Relaxed structures: SrSnO3/Ba0.5Sr0.5Zr0.75Sn0.25O3 on SrHf0.75Ti0.25O3(001)

Each layer is strained to the substrate's lattice, and an alloy is one ordered cell. In a superlattice, the layers' middles were held while the interfaces relaxed.

Bulk SrSnO3, strained in its (001) plane, started from a⁻a⁻c⁺ tilts (SrSnO3), relaxed in r2SCAN:
{"group": "Pnma", "cell": {"a": 5.716, "b": 8.097, "c": 5.716}, "sites": [["O", "4c", 0.0131, 0.25, 0.0668], ["O", "8d", 0.2172, 0.0352, 0.7169], ["Sn", "4a", 0, 0, 0], ["Sr", "4c", 0.0265, 0.75, 0.4946]]}

Bulk SrSnO3, strained in its (001) plane, started from a⁻a⁻c⁻ tilts (SrSnO3), relaxed in r2SCAN:
{"group": "C2/c", "cell": {"a": 9.886, "b": 5.716, "c": 5.716, "beta": 124.68}, "sites": [["O", "4e", 0, 0.3013, 0.75], ["O", "8f", 0.2259, 0.0394, 0.6866], ["Sn", "4c", 0.25, 0.25, 0], ["Sr", "4e", 0, 0.2529, 0.25]]}

A superlattice of the two layers (5 Ba, 72 O, 16 Sn, 19 Sr and 8 Zr atoms), relaxed in r2SCAN:
120
Lattice="5.716 0 0 0 5.716 0 0.0056 -0.0048 49.5954" pbc="T T T"
Zr 5.712 0.016 0.028
Sn 2.881 2.885 0.041
O 4.081 1.245 0.147
O 4.544 4.036 0.249
O 0.122 0.033 2.133
O 2.648 2.871 2.131
Ba 2.863 5.71 2.123
Sr 0.02 2.829 2.167
O 4.489 1.661 4.166
Sn 2.843 2.853 4.234
O 4.089 4.451 4.173
Zr 0.005 5.708 4.237
O 1.628 1.24 4.292
O 1.193 4.031 4.317
O 5.68 0.02 6.35
Sr 5.693 2.836 6.338
O 2.919 2.854 6.34
Ba 2.861 5.704 6.325
O 4.003 1.142 8.465
O 1.109 1.749 8.465
Zr 2.86 2.856 8.466
O 4.611 3.963 8.466
O 1.717 4.57 8.466
Zr 0.002 5.714 8.466
O 0.002 -0.001 10.584
Sr 0.002 2.855 10.6
O 2.861 2.855 10.592
Ba 2.861 5.714 10.605
O 1.637 1.242 12.699
O 4.518 1.678 12.699
Sn 2.861 2.855 12.699
O 1.204 4.033 12.698
O 4.085 4.469 12.698
Zr 0.003 5.713 12.699
Sr 0.004 2.855 14.797
O 2.862 2.855 14.805
O 0.004 5.712 14.813
Ba 2.861 5.713 14.792
Zr 0.008 0.002 16.936
O 1.103 1.755 16.908
Zr 2.851 2.861 16.934
O 1.72 4.578 16.909
O 4.013 1.156 16.963
O 4.599 3.975 16.955
Sr 0.032 2.892 19.046
Ba 2.864 0.011 19.09
O 2.744 2.864 19.065
O 0.072 5.67 19.061
O 4.558 1.711 21.007
O 4.047 4.515 21.143
Zr 5.717 0.007 21.178
Sn 2.878 2.856 21.169
O 1.683 1.208 21.315
O 1.213 4.034 21.27
O 3.134 2.783 23.238
Sr 5.708 2.882 23.223
Sr 2.898 0.028 23.256
O 5.482 0 23.254
O 1.662 4.489 25.035
O 1.196 1.641 25.064
Sn 2.851 2.826 25.276
Sn 0.018 5.689 25.287
O 4.064 1.179 25.511
O 4.511 4.041 25.483
O 0.357 0.042 27.316
Sr 5.697 2.692 27.3
O 2.512 2.921 27.313
Sr 2.888 5.546 27.308
O 4.094 1.218 29.061
O 4.492 4.076 29.065
Sn 2.867 2.845 29.343
Sn 5.718 5.702 29.346
O 1.238 1.61 29.614
O 1.63 4.468 29.622
Sr 2.832 0.143 31.371
O 3.24 2.772 31.373
Sr 0.038 3 31.369
O 5.344 5.633 31.374
O 1.246 1.611 33.117
O 1.624 4.469 33.117
Sn 2.864 2.853 33.402
Sn 0.006 5.711 33.402
O 4.104 1.237 33.687
O 4.482 4.095 33.687
O 0.387 0.07 35.426
Sr 5.691 2.702 35.426
O 2.482 2.928 35.426
Sr 2.895 5.56 35.426
O 4.104 1.237 37.165
O 4.482 4.095 37.165
Sn 2.864 2.853 37.45
Sn 0.006 5.711 37.45
O 1.246 1.611 37.735
O 1.624 4.469 37.735
Sr 2.833 0.147 39.474
O 3.245 2.778 39.474
Sr 0.037 3.005 39.474
O 5.34 5.636 39.474
O 1.246 1.613 41.211
O 1.625 4.471 41.216
Sn 0.006 -0.003 41.496
Sn 2.865 2.854 41.499
O 4.104 1.237 41.782
O 4.483 4.096 41.785
O 0.385 0.078 43.518
Sr 5.693 2.702 43.524
O 2.487 2.922 43.522
Sr 2.897 5.561 43.525
O 4.097 1.228 45.289
O 4.49 4.087 45.27
Sn 2.862 2.855 45.549
Sn 0.014 5.706 45.538
O 1.242 1.618 45.833
O 1.639 4.482 45.812
Sr 2.863 0.144 47.56
O 3.203 2.815 47.577
Sr 0.029 2.979 47.596
O 5.415 5.64 47.561
O 1.683 4.509 49.425
O 1.246 1.669 49.473
